Relaxed structures: P-3m1 La2O2Se(01-11) on Fm-3m BaO(100)

2 cells of La2O2Se(01-11) on 4 of BaO(100), with [2-1-10] along [011]; the film is strained by −2.2% and −4.2% in the plane and +2.6% along its normal. The learned potential PET-MAD placed the film on the substrate, for up to three pairs of terminations. DFT then relaxed up to 6 Å on each side of the interface, with the rest of the substrate held and the rest of the film rigid, and the same atoms of each slab alone.

The interface (28 Ba, 24 La, 52 O and 12 Se atoms), relaxed in r2SCAN+rVV10:
116
Lattice="3.9007 0 0 0 15.6027 0 0 0 50.4" pbc="T T F"
Ba 3.9 -0.001 6.772
Ba 3.9 3.9 6.772
Ba 3.9 7.8 6.772
Ba 3.9 11.701 6.772
O 1.946 1.942 6.91
O 1.946 5.843 6.91
O 1.946 9.743 6.91
O 1.946 13.644 6.91
O 3.893 0.004 9.443
O 3.893 3.905 9.443
O 3.893 7.806 9.443
O 3.893 11.706 9.443
Ba 1.953 1.954 9.501
Ba 1.953 5.855 9.501
Ba 1.953 9.755 9.501
Ba 1.953 13.656 9.501
Ba 0 0 12.281
O 1.95 1.95 12.281
Ba 0 3.901 12.281
O 1.95 5.851 12.281
Ba 0 7.801 12.281
O 1.95 9.752 12.281
Ba 0 11.702 12.281
O 1.95 13.652 12.281
O 0 0 15.04
Ba 1.95 1.95 15.04
O 0 3.901 15.04
Ba 1.95 5.851 15.04
O 0 7.801 15.04
Ba 1.95 9.752 15.04
O 0 11.702 15.04
Ba 1.95 13.652 15.04
Ba 0 0 17.798
O 1.95 1.95 17.798
Ba 0 3.901 17.798
O 1.95 5.851 17.798
Ba 0 7.801 17.798
O 1.95 9.752 17.798
Ba 0 11.702 17.798
O 1.95 13.652 17.798
Ba 1.913 1.945 20.512
O 3.873 3.8 20.525
Ba 1.927 5.888 20.54
O 3.88 0.083 20.613
O 0.014 7.775 20.589
Ba 2.005 9.743 20.566
O 0.062 11.753 20.607
Ba 1.993 13.644 20.601
O 1.905 5.842 23.113
O 2.158 9.78 23.107
O 1.846 13.767 23.24
Ba 3.774 3.968 23.259
Ba 0.234 11.655 23.337
Ba 3.895 7.782 23.371
Ba 3.815 15.569 23.398
O 1.707 2.039 23.921
O 3.556 3.655 25.846
O 1.426 11.339 25.931
La 1.612 2.412 26.259
Se 1.489 7.864 26.525
Se 3.501 0.032 26.64
La 3.378 10.221 26.668
La 1.511 13.376 26.998
La 3.483 5.557 27.072
O 1.553 4.51 27.79
O 3.432 12.299 27.812
O 1.532 1.859 29.003
O 3.448 9.678 28.986
La 3.478 0.815 29.778
La 1.504 8.588 29.842
Se 3.467 6.296 30.024
Se 1.514 14.078 29.99
La 1.526 3.934 30.125
La 3.458 11.792 30.18
O 3.476 2.883 30.965
O 1.507 10.673 30.964
O 3.464 0.308 32.251
O 1.514 8.11 32.251
La 3.465 7.029 33.079
La 1.514 14.831 33.079
Se 1.516 4.721 33.225
Se 3.466 12.522 33.225
La 3.469 2.409 33.375
La 1.519 10.21 33.375
O 1.518 1.329 34.204
O 3.469 9.131 34.204
O 3.464 6.583 35.497
O 1.514 14.384 35.497
La 1.514 5.503 36.325
La 3.465 13.304 36.325
Se 3.466 3.194 36.471
Se 1.516 10.995 36.471
La 1.519 0.882 36.621
La 3.469 8.684 36.621
O 1.518 7.604 37.45
O 3.469 15.405 37.45
O 1.514 5.056 38.743
O 3.464 12.857 38.743
La 3.463 3.959 39.522
La 1.513 11.761 39.522
Se 1.514 1.638 39.676
Se 3.464 9.44 39.676
La 1.515 7.142 39.876
La 3.465 14.943 39.876
O 3.468 6.066 40.698
O 1.517 13.867 40.698
O 3.466 3.448 41.834
O 1.515 11.249 41.834
La 1.513 2.398 42.655
La 3.463 10.199 42.655
Se 3.464 0.135 43.143
La 3.466 5.543 43.07
Se 1.514 7.936 43.143
La 1.516 13.345 43.07
O 1.517 4.444 43.677
O 3.467 12.245 43.677

The strained slab of P-3m1 La2O2Se(01-11) alone (24 La, 24 O and 12 Se atoms), relaxed in r2SCAN+rVV10:
60
Lattice="3.9007 0 0 0 15.6027 0 0 0 30.72" pbc="T T F"
O 3.471 3.537 6.487
O 1.521 11.338 6.487
Se 3.471 0.054 7.078
La 1.521 2.439 7.109
Se 1.521 7.856 7.078
La 3.471 10.241 7.109
La 3.471 5.575 7.518
La 1.521 13.377 7.518
O 1.521 4.524 8.34
O 3.471 12.325 8.34
O 1.521 1.901 9.493
O 3.471 9.702 9.493
La 3.471 0.819 10.306
La 1.521 8.62 10.305
Se 3.471 6.317 10.518
Se 1.521 14.118 10.518
La 1.522 4.001 10.671
La 3.472 11.802 10.671
O 3.472 2.901 11.473
O 1.522 10.703 11.473
O 3.47 0.347 12.757
O 1.52 8.148 12.757
La 3.47 7.068 13.585
La 1.52 14.869 13.585
Se 1.521 4.76 13.731
Se 3.471 12.561 13.731
La 3.475 2.448 13.881
La 1.524 10.249 13.881
O 1.524 1.368 14.71
O 3.474 9.169 14.71
O 3.47 6.622 16.003
O 1.52 14.423 16.003
La 1.52 5.541 16.831
La 3.47 13.343 16.831
Se 3.471 3.233 16.977
Se 1.521 11.034 16.977
La 1.524 0.921 17.127
La 3.475 8.722 17.127
O 1.524 7.643 17.956
O 3.474 15.444 17.956
O 1.52 5.095 19.249
O 3.47 12.896 19.249
La 3.469 3.998 20.028
La 1.518 11.799 20.028
Se 1.52 1.677 20.182
Se 3.47 9.478 20.182
La 1.521 7.18 20.382
La 3.471 14.982 20.382
O 3.473 6.104 21.203
O 1.523 13.905 21.203
O 3.471 3.487 22.34
O 1.521 11.288 22.34
La 1.518 2.436 23.161
La 3.469 10.238 23.161
Se 3.47 0.174 23.649
La 3.472 5.582 23.576
Se 1.52 7.975 23.649
La 1.521 13.383 23.576
O 1.523 4.483 24.183
O 3.473 12.284 24.183
